Relaxed crystal structures

Na2PbO3 (C2/m), relaxed in r2SCAN:
{"group": "C2/m", "cell": {"a": 5.734, "b": 9.919, "c": 5.816, "beta": 109.39}, "sites": [["Pb", "4g", 0, 0.1672, 0], ["Na", "2b", 0, 0.5, 0], ["Na", "2c", 0, 0, 0.5], ["Na", "4h", 0, 0.6591, 0.5], ["O", "4i", 0.2155, 0, 0.2238], ["O", "8j", 0.2559, 0.32, 0.2228]]}

Na4CdO3 (Imm2), relaxed in r2SCAN:
{"group": "Imm2", "cell": {"a": 3.723, "b": 11.786, "c": 5.465}, "sites": [["Cd", "2b", 0, 0.5, 0.75], ["Na", "4d", 0, 0.1869, 0.1999], ["Na", "4d", 0, 0.1262, 0.7001], ["O", "2a", 0, 0, 0.0234], ["O", "4d", 0, 0.334, 0.942]]}

Na2HgGeO4 (I-4), relaxed in r2SCAN:
{"group": "I-4", "cell": {"a": 5.08, "c": 9.187}, "sites": [["Ge", "2a", 0, 0, 0], ["Na", "2b", 0, 0, 0.5], ["Hg", "2c", 0, 0.5, 0.25], ["Na", "2d", 0, 0.5, 0.75], ["O", "8g", 0.2044, 0.2048, 0.1064]]}

Na2CdSnO4 (P2/m), relaxed in r2SCAN:
{"group": "P2/m", "cell": {"a": 5.731, "b": 3.22, "c": 5.751, "beta": 109.74}, "sites": [["Sn", "1a", 0, 0, 0], ["Cd", "1e", 0.5, 0.5, 0], ["Na", "1f", 0, 0.5, 0.5], ["Na", "1g", 0.5, 0, 0.5], ["O", "2n", 0.2159, 0.5, 0.2164], ["O", "2m", 0.7738, 0, 0.2105]]}

Na2PbMgO4 (P2/m), relaxed in PBEsol:
{"group": "P2/m", "cell": {"a": 5.477, "b": 3.247, "c": 5.738, "beta": 107.9}, "sites": [["Pb", "1a", 0, 0, 0], ["Mg", "1e", 0.5, 0.5, 0], ["Na", "1f", 0, 0.5, 0.5], ["Na", "1g", 0.5, 0, 0.5], ["O", "2n", 0.2474, 0.5, 0.2196], ["O", "2m", 0.7351, 0, 0.2058]]}

Na2CaPbO4 (P2/m), relaxed in PBEsol:
{"group": "P2/m", "cell": {"a": 5.774, "b": 3.366, "c": 5.847, "beta": 109.22}, "sites": [["Pb", "1a", 0, 0, 0], ["Ca", "1e", 0.5, 0.5, 0], ["Na", "1f", 0, 0.5, 0.5], ["Na", "1g", 0.5, 0, 0.5], ["O", "2n", 0.2318, 0.5, 0.2265], ["O", "2m", 0.761, 0, 0.2142]]}

Na2LiBiO4 (P2/m), relaxed in PBEsol:
{"group": "P2/m", "cell": {"a": 5.39, "b": 3.268, "c": 5.69, "beta": 106.84}, "sites": [["Bi", "1a", 0, 0, 0], ["Li", "1e", 0.5, 0.5, 0], ["Na", "1f", 0, 0.5, 0.5], ["Na", "1g", 0.5, 0, 0.5], ["O", "2n", 0.2357, 0.5, 0.2145], ["O", "2m", 0.7601, 0, 0.2162]]}

NaLi2BiO4 (Cmmm), relaxed in PBEsol:
{"group": "Cmmm", "cell": {"a": 6.469, "b": 8.598, "c": 3.224}, "sites": [["Bi", "2a", 0, 0, 0], ["Na", "2b", 0.5, 0, 0], ["Li", "4f", 0.25, 0.25, 0.5], ["O", "4h", 0.2282, 0, 0.5], ["O", "4i", 0, 0.2345, 0]]}

NaLiPbO3 (C2/m), relaxed in PBEsol:
{"group": "C2/m", "cell": {"a": 5.713, "b": 9.782, "c": 5.673, "beta": 112.34}, "sites": [["Pb", "4g", 0, 0.167, 0], ["Na", "2b", 0, 0.5, 0], ["Na", "2c", 0, 0, 0.5], ["Li", "4h", 0, 0.6765, 0.5], ["O", "4i", 0.2331, 0, 0.2335], ["O", "8j", 0.2729, 0.3137, 0.2417]]}

Na2PbMgO4 (P2/m), relaxed in r2SCAN:
{"group": "P2/m", "cell": {"a": 5.468, "b": 3.243, "c": 5.713, "beta": 107.93}, "sites": [["Pb", "1a", 0, 0, 0], ["Mg", "1e", 0.5, 0.5, 0], ["Na", "1f", 0, 0.5, 0.5], ["Na", "1g", 0.5, 0, 0.5], ["O", "2n", 0.2472, 0.5, 0.2195], ["O", "2m", 0.7355, 0, 0.2061]]}
